Relaxed structures: P4/nmm TaMoN(001) on Im-3m V(100)

5 cells of TaMoN(001) on 5 of V(100), with [1-20] along [02-1]; the film is strained by −3.0% and −3.0% in the plane and +2.2% along its normal. The learned potential PET-MAD placed the film on the substrate, for up to three pairs of terminations. DFT then relaxed up to 6 Å on each side of the interface, with the rest of the substrate held and the rest of the film rigid, and the same atoms of each slab alone.

The interface (20 Mo, 20 N, 20 Ta and 40 V atoms), relaxed in r2SCAN+rVV10:
100
Lattice="2.9789 5.9578 0 -5.9578 2.9789 0 0 0 40.32" pbc="T T F"
V -1.492 1.482 7.08
V -4.471 4.461 7.08
V -1.492 4.461 7.08
V 1.487 4.461 7.08
V -1.492 7.44 7.08
V -2.98 2.973 8.416
V -0.001 2.973 8.416
V -2.98 5.952 8.416
V -0.001 5.952 8.416
V -2.98 8.931 8.416
V -1.49 1.487 9.915
V -4.469 4.466 9.915
V -1.49 4.466 9.915
V 1.489 4.466 9.915
V -1.49 7.445 9.915
V -2.979 2.977 11.44
V 0 2.977 11.44
V -2.979 5.956 11.44
V 0 5.956 11.44
V 2.979 5.956 11.44
V -1.488 1.476 12.891
V -4.474 4.458 12.914
V -1.49 4.464 12.884
V 1.496 4.474 12.916
V -1.488 7.455 12.893
V -3.032 2.974 14.348
V 0.005 3.003 14.44
V -2.979 5.933 14.444
V 0.058 5.958 14.351
V -2.978 8.933 14.405
V -1.474 1.51 15.844
V -1.486 4.468 15.831
V 1.534 4.409 15.928
V -4.503 4.534 15.93
V -1.497 7.431 15.851
V -3.326 2.757 17.345
V -0.271 3.186 17.296
V -2.691 5.767 17.298
V 0.37 6.205 17.342
V -5.946 2.988 17.38
N -2.963 1.502 19.162
N -4.751 3.845 19.267
N 1.805 5.116 19.27
N -0.578 3.289 19.351
N -2.369 5.672 19.351
Ta -0.898 1.231 19.64
Ta -4.453 5.971 19.573
Ta -2.048 7.73 19.638
Ta -2.64 3.628 19.692
Ta -0.306 5.334 19.691
Mo -2.963 1.502 21.541
Mo -4.756 3.875 21.543
Mo 1.811 5.087 21.544
Mo -0.559 3.28 21.589
Mo -2.386 5.682 21.588
Mo -0.874 1.2 23.133
Mo -2.667 3.581 23.132
Mo -0.278 5.382 23.132
Mo -4.451 5.971 23.144
Mo -2.071 7.763 23.133
Ta -2.962 1.502 25.007
Ta -0.579 3.289 25.007
Ta -4.75 3.885 25.007
Ta 1.804 5.076 25.007
Ta -2.367 5.672 25.007
N -0.878 1.204 25.364
N -2.665 3.587 25.364
N -0.282 5.375 25.364
N -4.452 5.971 25.364
N -2.069 7.758 25.364
N -2.963 1.502 27.304
N -0.58 3.289 27.304
N -4.75 3.885 27.304
N 1.803 5.077 27.304
N -2.367 5.673 27.304
Ta -0.878 1.204 27.658
Ta -2.665 3.587 27.658
Ta -0.282 5.374 27.658
Ta -4.452 5.97 27.658
Ta -2.069 7.757 27.658
Mo -2.967 1.499 29.506
Mo -0.583 3.286 29.506
Mo -4.754 3.882 29.506
Mo 1.8 5.073 29.506
Mo -2.371 5.669 29.506
Mo -0.881 1.201 31.054
Mo -2.669 3.584 31.054
Mo -0.285 5.371 31.054
Mo -4.456 5.967 31.054
Mo -2.073 7.755 31.054
Ta -2.964 1.5 32.938
Ta -0.58 3.288 32.938
Ta -4.751 3.883 32.938
Ta 1.803 5.075 32.938
Ta -2.368 5.671 32.938
N -0.878 1.201 33.307
N -2.665 3.584 33.307
N -0.282 5.372 33.307
N -4.453 5.968 33.307
N -2.07 7.755 33.307

The strained slab of P4/nmm TaMoN(001) alone (20 Mo, 20 N and 20 Ta atoms), relaxed in r2SCAN+rVV10:
60
Lattice="2.9789 5.9578 0 -5.9578 2.9789 0 0 0 28" pbc="T T F"
N -2.95 1.508 6.991
N -0.567 3.296 6.991
N -4.737 3.892 6.991
N 1.817 5.083 6.992
N -2.354 5.679 6.991
Ta -0.864 1.21 7.388
Ta -2.652 3.594 7.388
Ta -0.269 5.381 7.388
Ta -4.439 5.977 7.388
Ta -2.056 7.764 7.388
Mo -2.95 1.508 9.239
Mo -0.567 3.296 9.239
Mo -4.737 3.892 9.239
Mo 1.816 5.083 9.239
Mo -2.354 5.679 9.239
Mo -0.865 1.21 10.808
Mo -2.652 3.594 10.808
Mo -0.269 5.381 10.808
Mo -4.439 5.977 10.808
Mo -2.056 7.764 10.808
Ta -2.95 1.508 12.673
Ta -0.567 3.296 12.673
Ta -4.737 3.891 12.673
Ta 1.816 5.083 12.673
Ta -2.354 5.679 12.673
N -0.865 1.211 13.03
N -2.652 3.594 13.03
N -0.269 5.381 13.03
N -4.44 5.977 13.03
N -2.057 7.764 13.03
N -2.95 1.508 14.97
N -0.567 3.296 14.97
N -4.738 3.892 14.97
N 1.816 5.083 14.97
N -2.354 5.679 14.97
Ta -0.865 1.21 15.324
Ta -2.652 3.593 15.324
Ta -0.269 5.38 15.324
Ta -4.44 5.976 15.324
Ta -2.057 7.764 15.324
Mo -2.954 1.505 17.172
Mo -0.571 3.292 17.172
Mo -4.741 3.888 17.172
Mo 1.812 5.08 17.172
Mo -2.358 5.676 17.172
Mo -0.869 1.207 18.72
Mo -2.656 3.591 18.72
Mo -0.273 5.378 18.72
Mo -4.443 5.974 18.72
Mo -2.06 7.761 18.72
Ta -2.951 1.507 20.604
Ta -0.568 3.294 20.604
Ta -4.738 3.89 20.604
Ta 1.815 5.081 20.604
Ta -2.355 5.677 20.604
N -0.866 1.208 20.973
N -2.653 3.591 20.973
N -0.27 5.378 20.973
N -4.44 5.974 20.973
N -2.057 7.761 20.973
